Relaxed surfaces of In5TaRh6 (P2/m)

Miller indices refer to the conventional cell with roughly a = 4.6 Å, b = 6.2 Å, c = 7.1 Å, beta = 102.8°. A slab's termination, or an adsorbate's site, needn't be the most stable one. Unless it was free, the lattice is the bulk crystal's, which may come from another functional.

A (001) slab (10 In, 12 Rh and 2 Ta atoms), relaxed in RPBE:
24
Lattice="4.6917 0 0 0 6.2819 0 0 0 26.633" pbc="T T F"
In 0.901 0 7.292
In 0.903 3.141 7.293
Rh 3.244 1.619 7.701
Rh 3.244 4.663 7.701
In 3.306 0 9.845
Rh 0.941 1.635 9.847
Ta 3.311 3.141 9.761
Rh 0.941 4.647 9.847
In 1.074 0 12.149
Rh 3.406 1.598 12.093
Rh 3.406 4.684 12.093
In 1.075 3.141 12.153
In 3.614 0 14.484
Rh 1.282 1.598 14.54
In 3.613 3.141 14.48
Rh 1.282 4.684 14.54
In 1.382 0 16.788
Rh 3.747 1.635 16.786
Rh 3.747 4.647 16.786
Ta 1.377 3.141 16.872
Rh 1.444 1.619 18.932
Rh 1.444 4.663 18.932
In 3.787 0 19.341
In 3.785 3.141 19.34

A (001) slab with H added as an adsorbate (1 H, 20 In, 24 Rh and 4 Ta atoms), relaxed in RPBE with the first 32 atoms held:
49
Lattice="4.6917 6.2819 0 -4.6917 6.2819 0 0 0 26.633" pbc="T T F"
In 0.903 3.141 6.043
In -3.791 6.282 6.042
In 0.901 6.282 6.042
In 0.903 9.423 6.043
Rh -1.448 4.663 6.451
Rh 3.244 4.663 6.451
Rh -1.448 7.901 6.451
Rh 3.244 7.901 6.451
Ta -1.381 3.141 8.511
Ta -1.381 9.423 8.511
Rh 0.941 1.635 8.597
Rh 0.941 4.647 8.597
In -1.386 6.282 8.595
In 3.306 6.282 8.595
Rh 0.941 7.917 8.597
Rh 0.941 10.929 8.597
Rh -1.286 4.684 10.843
Rh 3.406 4.684 10.843
Rh -1.286 7.88 10.843
Rh 3.406 7.88 10.843
In 1.075 3.141 10.903
In -3.618 6.282 10.899
In 1.074 6.282 10.899
In 1.075 9.423 10.903
In -1.078 3.141 13.23
In -1.077 6.282 13.234
In 3.614 6.282 13.234
In -1.078 9.423 13.23
Rh -3.41 4.684 13.29
Rh 1.282 4.684 13.29
Rh -3.41 7.88 13.29
Rh 1.282 7.88 13.29
Rh -0.939 1.63 15.533
Rh -0.939 4.652 15.533
Rh -0.947 7.913 15.535
Rh -0.947 10.933 15.535
Ta 1.372 3.141 15.589
In -3.308 6.299 15.553
In 1.384 6.265 15.553
Ta 1.374 9.423 15.607
Rh -3.249 4.689 17.688
Rh 1.443 7.875 17.688
Rh 1.441 4.586 17.751
Rh -3.25 7.978 17.751
In -0.987 3.141 18.021
In -0.831 9.423 18.032
In -0.908 6.284 18.109
In 3.784 6.28 18.109
H 1.436 3.141 18.825

A (001) slab with H added as an adsorbate (1 H, 20 In, 24 Rh and 4 Ta atoms), relaxed in RPBE with the first 32 atoms held:
49
Lattice="4.6917 6.2819 0 -4.6917 6.2819 0 0 0 26.633" pbc="T T F"
In 0.903 3.141 6.043
In -3.791 6.282 6.042
In 0.901 6.282 6.042
In 0.903 9.423 6.043
Rh -1.448 4.663 6.451
Rh 3.244 4.663 6.451
Rh -1.448 7.901 6.451
Rh 3.244 7.901 6.451
Ta -1.381 3.141 8.511
Ta -1.381 9.423 8.511
Rh 0.941 1.635 8.597
Rh 0.941 4.647 8.597
In -1.386 6.282 8.595
In 3.306 6.282 8.595
Rh 0.941 7.917 8.597
Rh 0.941 10.929 8.597
Rh -1.286 4.684 10.843
Rh 3.406 4.684 10.843
Rh -1.286 7.88 10.843
Rh 3.406 7.88 10.843
In 1.075 3.141 10.903
In -3.618 6.282 10.899
In 1.074 6.282 10.899
In 1.075 9.423 10.903
In -1.078 3.141 13.23
In -1.077 6.282 13.234
In 3.614 6.282 13.234
In -1.078 9.423 13.23
Rh -3.41 4.684 13.29
Rh 1.282 4.684 13.29
Rh -3.41 7.88 13.29
Rh 1.282 7.88 13.29
Rh -0.914 1.632 15.531
Rh -0.937 4.649 15.543
In 1.382 6.287 15.532
Rh -0.978 7.913 15.546
Rh -0.924 10.929 15.535
Ta 1.385 3.157 15.592
In -3.298 6.28 15.555
Ta 1.383 9.426 15.624
Rh -3.219 4.623 17.706
Rh 1.471 4.643 17.671
Rh 1.483 7.879 17.678
Rh -3.173 7.865 17.773
In -0.884 3.123 18.03
In 3.817 6.263 18.047
In -0.865 6.27 18.121
In -0.865 9.397 18.08
H 1.018 1.864 19.281

A (001) slab with S added as an adsorbate (20 In, 24 Rh, 1 S and 4 Ta atoms), relaxed in RPBE with the first 32 atoms held:
49
Lattice="4.6917 6.2819 0 -4.6917 6.2819 0 0 0 26.633" pbc="T T F"
In 0.903 3.141 6.043
In -3.791 6.282 6.042
In 0.901 6.282 6.042
In 0.903 9.423 6.043
Rh -1.448 4.663 6.451
Rh 3.244 4.663 6.451
Rh -1.448 7.901 6.451
Rh 3.244 7.901 6.451
Ta -1.381 3.141 8.511
Ta -1.381 9.423 8.511
Rh 0.941 1.635 8.597
Rh 0.941 4.647 8.597
In -1.386 6.282 8.595
In 3.306 6.282 8.595
Rh 0.941 7.917 8.597
Rh 0.941 10.929 8.597
Rh -1.286 4.684 10.843
Rh 3.406 4.684 10.843
Rh -1.286 7.88 10.843
Rh 3.406 7.88 10.843
In 1.075 3.141 10.903
In -3.618 6.282 10.899
In 1.074 6.282 10.899
In 1.075 9.423 10.903
In -1.078 3.141 13.23
In -1.077 6.282 13.234
In 3.614 6.282 13.234
In -1.078 9.423 13.23
Rh -3.41 4.684 13.29
Rh 1.282 4.684 13.29
Rh -3.41 7.88 13.29
Rh 1.282 7.88 13.29
Rh -0.903 1.622 15.537
Rh -0.903 4.66 15.537
In -3.277 6.244 15.539
In 1.414 6.32 15.539
Ta 1.408 3.141 15.599
Rh -0.91 7.932 15.57
Ta 1.402 9.423 15.579
Rh -0.91 10.914 15.57
Rh 1.488 4.736 17.666
Rh -3.203 7.828 17.666
Rh -3.046 4.573 17.756
Rh 1.646 7.991 17.756
In -0.819 6.302 18.049
In 3.873 6.262 18.049
In -0.7 3.141 18.051
In -1.068 9.423 18.1
S 0.971 9.423 19.56

A (001) slab with S added as an adsorbate (20 In, 24 Rh, 1 S and 4 Ta atoms), relaxed in RPBE with the first 32 atoms held:
49
Lattice="4.6917 6.2819 0 -4.6917 6.2819 0 0 0 26.633" pbc="T T F"
In 0.903 3.141 6.043
In -3.791 6.282 6.042
In 0.901 6.282 6.042
In 0.903 9.423 6.043
Rh -1.448 4.663 6.451
Rh 3.244 4.663 6.451
Rh -1.448 7.901 6.451
Rh 3.244 7.901 6.451
Ta -1.381 3.141 8.511
Ta -1.381 9.423 8.511
Rh 0.941 1.635 8.597
Rh 0.941 4.647 8.597
In -1.386 6.282 8.595
In 3.306 6.282 8.595
Rh 0.941 7.917 8.597
Rh 0.941 10.929 8.597
Rh -1.286 4.684 10.843
Rh 3.406 4.684 10.843
Rh -1.286 7.88 10.843
Rh 3.406 7.88 10.843
In 1.075 3.141 10.903
In -3.618 6.282 10.899
In 1.074 6.282 10.899
In 1.075 9.423 10.903
In -1.078 3.141 13.23
In -1.077 6.282 13.234
In 3.614 6.282 13.234
In -1.078 9.423 13.23
Rh -3.41 4.684 13.29
Rh 1.282 4.684 13.29
Rh -3.41 7.88 13.29
Rh 1.282 7.88 13.29
Rh -0.912 1.62 15.544
Rh -0.927 4.633 15.544
In 1.384 6.282 15.53
Rh -0.927 7.931 15.544
Rh -0.912 10.944 15.544
Ta 1.416 3.106 15.607
In -3.287 6.282 15.553
Ta 1.416 9.458 15.607
Rh 1.503 4.571 17.664
Rh 1.503 7.993 17.664
Rh -2.956 4.814 17.77
Rh -2.956 7.75 17.77
In -0.784 3.1 18.034
In -0.784 9.463 18.034
In -0.638 6.282 18.143
In 3.592 6.282 18.073
S -3.765 6.282 19.531
